Relaxed crystal structures

MgV2O4 (I41/amd), relaxed in r2SCAN:
{"group": "I4_1/amd", "origin": 2, "cell": {"a": 5.882, "c": 8.48}, "sites": [["Mg", "4a", 0, 0.75, 0.125], ["V", "8d", 0, 0, 0.5], ["O", "16h", 0, 0.4828, 0.261]]}

BeV4O5 (Cm), relaxed in r2SCAN:
{"group": "Cm", "cell": {"a": 4.879, "b": 3.096, "c": 12.568, "beta": 92.91}, "sites": [["Be", "2a", 0, 0, 0], ["V", "2a", 0.0307, 0, 0.5849], ["V", "2a", 0.3773, 0, 0.7922], ["V", "2a", 0.3928, 0, 0.1769], ["V", "2a", 0.7134, 0, 0.3812], ["O", "2a", 0.0396, 0, 0.8853], ["O", "2a", 0.0507, 0, 0.2742], ["O", "2a", 0.3715, 0, 0.4786], ["O", "2a", 0.6994, 0, 0.6829], ["O", "2a", 0.7214, 0, 0.0651]]}

TiV4O5 (P-1), relaxed in r2SCAN:
{"group": "P-1", "cell": {"a": 4.284, "b": 4.927, "c": 5.304, "alpha": 85.95, "beta": 70.58, "gamma": 68.59}, "sites": [["Ti", "1a", 0, 0, 0], ["V", "2i", 0.1932, 0.1964, 0.3963], ["V", "2i", 0.4086, 0.4083, 0.8051], ["O", "1d", 0.5, 0, 0], ["O", "2i", 0.0834, 0.6003, 0.2053], ["O", "2i", 0.3169, 0.7941, 0.5877]]}
